Relaxed structures: Ti2Ta3Ge3

One point defect at a time was put into Ti2Ta3Ge3: Ti vacancy; Ti-on-Ta antisite. The perfect cell has 32 atoms. Its lattice was held, and the atoms relaxed.

Ti2Ta3Ge3 (P63/mcm), relaxed in r2SCAN:
{"group": "P6_3/mcm", "cell": {"a": 7.576, "c": 5.172}, "sites": [["Ge", "6g", 0, 0.4032, 0.75], ["Ta", "6g", 0, 0.2309, 0.25], ["Ti", "4d", "1/3", "2/3", 0]]}

Ti2Ta3Ge3 (P63/mcm), relaxed in PBEsol:
{"group": "P6_3/mcm", "cell": {"a": 7.54, "c": 5.127}, "sites": [["Ge", "6g", 0, 0.4027, 0.75], ["Ta", "6g", 0, 0.2322, 0.25], ["Ti", "4d", "1/3", "2/3", 0]]}

A neutral Ti vacancy in Ti2Ta3Ge3 (P63/mcm), 32-atom cell, relaxed in r2SCAN:
{"group": "P312", "cell": {"a": 7.576, "c": 10.344}, "sites": [["Ge", "6l", 0.0018, 0.4064, 0.3745], ["Ge", "6l", 0.007, 0.4058, 0.8815], ["Ta", "6l", 0.2277, 0.0008, 0.6274], ["Ta", "6l", 0.234, 0.0021, 0.1319], ["Ti", "1d", "1/3", "2/3", 0.5], ["Ti", "1e", "2/3", "1/3", 0], ["Ti", "1f", "2/3", "1/3", 0.5], ["Ti", "2h", "1/3", "2/3", 0.2414], ["Ti", "2i", "2/3", "1/3", 0.2491]]}

A neutral Ti vacancy in Ti2Ta3Ge3 (P63/mcm), 32-atom cell, relaxed in PBEsol:
{"group": "P312", "cell": {"a": 7.54, "c": 10.254}, "sites": [["Ge", "6l", 0.0018, 0.4037, 0.3747], ["Ge", "6l", 0.0077, 0.4076, 0.8817], ["Ta", "6l", 0.2311, 0.003, 0.1318], ["Ta", "6l", 0.2353, 0.0007, 0.6271], ["Ti", "1d", "1/3", "2/3", 0.5], ["Ti", "1e", "2/3", "1/3", 0], ["Ti", "1f", "2/3", "1/3", 0.5], ["Ti", "2h", "1/3", "2/3", 0.242], ["Ti", "2i", "2/3", "1/3", 0.2491]]}

A neutral Ti-on-Ta antisite in Ti2Ta3Ge3 (P63/mcm), 32-atom cell, relaxed in r2SCAN (doubtful: the cells may differ in a second way, such as a distortion that only some of them made, so their differences needn't come from the stated change):
{"group": "Amm2", "cell": {"a": 10.344, "b": 13.122, "c": 7.576}, "sites": [["Ge", "2a", 0, 0, 0.3963], ["Ge", "2b", 0.5, 0, 0.4148], ["Ge", "4c", 0.2496, 0, 0.597], ["Ge", "4d", 0, 0.2035, 0.7921], ["Ge", "4e", 0.5, 0.1948, 0.8077], ["Ge", "8f", 0.2505, 0.2002, 0.1999], ["Ta", "2a", 0, 0, 0.7633], ["Ta", "4c", 0.2712, 0, 0.2236], ["Ta", "4d", 0, 0.1128, 0.105], ["Ta", "4e", 0.5, 0.1242, 0.1352], ["Ta", "8f", 0.2397, 0.119, 0.8803], ["Ti", "2b", 0.5, 0, 0.7853], ["Ti", "8f", 0.1252, 0.1672, 0.4976], ["Ti", "8f", 0.3749, 0.1671, 0.5019]]}

A neutral Ti-on-Ta antisite in Ti2Ta3Ge3 (P63/mcm), 32-atom cell, relaxed in PBEsol (doubtful: the cells may differ in a second way, such as a distortion that only some of them made, so their differences needn't come from the stated change):
{"group": "Amm2", "cell": {"a": 10.254, "b": 13.06, "c": 7.54}, "sites": [["Ge", "2a", 0, 0, 0.5888], ["Ge", "2b", 0.5, 0, 0.6072], ["Ge", "4c", 0.2501, 0, 0.4045], ["Ge", "4d", 0, 0.1948, 0.1939], ["Ge", "4e", 0.5, 0.2009, 0.2045], ["Ge", "8f", 0.2502, 0.2018, 0.7986], ["Ta", "2b", 0.5, 0, 0.2493], ["Ta", "4c", 0.2309, 0, 0.7798], ["Ta", "4d", 0, 0.1249, 0.8669], ["Ta", "4e", 0.5, 0.119, 0.8873], ["Ta", "8f", 0.2587, 0.1156, 0.1157], ["Ti", "2a", 0, 0, 0.2196], ["Ti", "8f", 0.1248, 0.1669, 0.4993], ["Ti", "8f", 0.3754, 0.1667, 0.5017]]}
